Relaxed structures: P-3c1 Mg4Nb2O9(0001) on P4/nmm SnO(001)

3 cells of Mg4Nb2O9(0001) on 5 of SnO(001), with [11-20] along [110]; the film is strained by +4.5% and +0.6% in the plane and −1.3% along its normal. The learned potential PET-MAD placed the film on the substrate, for up to three pairs of terminations. DFT then relaxed up to 6 Å on each side of the interface, with the rest of the substrate held and the rest of the film rigid, and the same atoms of each slab alone.

The strained slab of P-3c1 Mg4Nb2O9(0001) alone (36 Mg, 18 Nb and 81 O atoms), relaxed in r2SCAN+rVV10:
135
Lattice="3.7972 3.7972 0 -11.3917 7.5945 0 0 0 32" pbc="T T F"
Mg -1.606 2.979 6.61
Mg -2.858 8.02 6.593
O -1.177 1.159 6.859
O 1.673 2.14 6.928
O -3.43 3.382 6.89
O -0.247 4.271 6.882
O -5.296 5.513 6.857
O -2.445 6.188 6.863
O -7.494 7.462 6.912
O -4.666 8.439 6.895
O -6.542 10.607 6.91
Mg -7.888 9.306 7.375
Nb 0.517 0.849 7.593
Nb -5.816 7.144 7.618
Nb -0.773 5.895 7.654
Mg 1.354 3.776 8.18
Mg -3.716 5.018 8.202
Mg -8.754 6.295 8.191
O 3.238 3.416 9.083
O -4.967 3.538 9.148
O -1.862 4.771 9.142
O -9.37 8.084 9.134
O -6.304 8.636 9.088
O 0.069 2.236 9.158
O 0.698 5.487 9.159
O -6.899 6.031 9.151
O -4.372 6.777 9.158
Mg -1.655 2.919 9.997
Mg -2.911 7.978 9.997
Mg -7.956 9.251 10.125
Nb 0.506 0.804 10.612
Nb -0.763 5.85 10.646
Nb -5.826 7.101 10.629
O -1.146 1.347 11.438
O 1.833 1.945 11.429
O -3.23 3.21 11.429
O -0.493 4.139 11.441
O -5.555 5.405 11.441
O -2.412 6.41 11.438
O -7.475 7.675 11.438
O -4.496 8.273 11.429
O -6.821 10.468 11.441
Mg 1.334 3.748 12.352
Mg -3.729 5.014 12.352
Mg -8.792 6.279 12.352
Mg -1.63 2.888 12.839
Mg -2.895 7.95 12.839
Mg -7.958 9.216 12.839
O 0.193 2.496 13.754
O 2.935 3.423 13.761
O -4.87 3.762 13.754
O -2.128 4.689 13.761
O 0.85 5.285 13.75
O -7.191 5.955 13.761
O -4.213 6.551 13.75
O -9.276 7.817 13.75
O -6.136 8.825 13.754
Nb 0.467 0.783 14.528
Nb -0.799 5.846 14.528
Nb -5.862 7.111 14.528
Mg 1.347 3.727 15.251
Mg -3.716 4.992 15.251
Mg -8.779 6.258 15.251
O -0.978 1.152 16.031
O 1.56 1.853 16.034
O -3.503 3.119 16.034
O -0.41 4.393 16.038
O -5.473 5.658 16.038
O -2.243 6.215 16.031
O -7.306 7.481 16.031
O -4.769 8.182 16.034
O -6.739 10.721 16.038
Mg -1.632 2.911 16.818
Mg -2.898 7.974 16.818
Mg -7.961 9.24 16.818
Nb 0.482 0.764 17.54
Nb -0.783 5.827 17.54
Nb -5.846 7.093 17.54
O -0.074 2.416 18.312
O 3.122 3.232 18.306
O -5.137 3.682 18.312
O -1.941 4.498 18.306
O 0.927 5.558 18.321
O -7.004 5.764 18.306
O -4.136 6.824 18.321
O -9.199 8.09 18.321
O -6.403 8.745 18.312
Mg 1.319 3.731 19.23
Mg -3.744 4.997 19.23
Mg -8.807 6.263 19.23
Mg -1.616 2.897 19.716
Mg -2.882 7.96 19.716
Mg -7.945 9.226 19.716
O -1.223 1.074 20.628
O 1.643 2.135 20.642
O -3.42 3.401 20.642
O -0.219 4.215 20.63
O -5.282 5.481 20.63
O -2.488 6.137 20.628
O -7.551 7.403 20.628
O -4.686 8.464 20.642
O -6.548 10.544 20.63
Nb 0.49 0.803 21.421
Nb -0.776 5.866 21.421
Nb -5.839 7.131 21.421
Mg 1.348 3.717 22.069
Mg -3.715 4.982 22.069
Mg -8.777 6.248 22.069
O 0.13 2.259 22.914
O -4.933 3.525 22.914
O 3.195 3.508 22.932
O -1.868 4.774 22.932
O 0.695 5.449 22.926
O -6.931 6.04 22.932
O -4.368 6.715 22.926
O -9.431 7.981 22.926
O -6.199 8.588 22.914
Mg -1.619 2.908 23.84
Mg -2.885 7.971 23.84
Mg -7.948 9.236 23.84
Nb 0.519 0.792 24.425
Nb -0.747 5.855 24.425
Nb -5.81 7.121 24.425
O -1.109 1.328 25.188
O 1.815 1.931 25.175
O -3.248 3.196 25.175
O -0.45 4.177 25.204
O -5.513 5.443 25.204
O -2.374 6.391 25.188
O -7.437 7.657 25.188
O -4.514 8.259 25.175
O -6.778 10.506 25.204
Mg 1.39 3.76 25.407
Mg -3.673 5.026 25.407
Mg -8.736 6.292 25.407
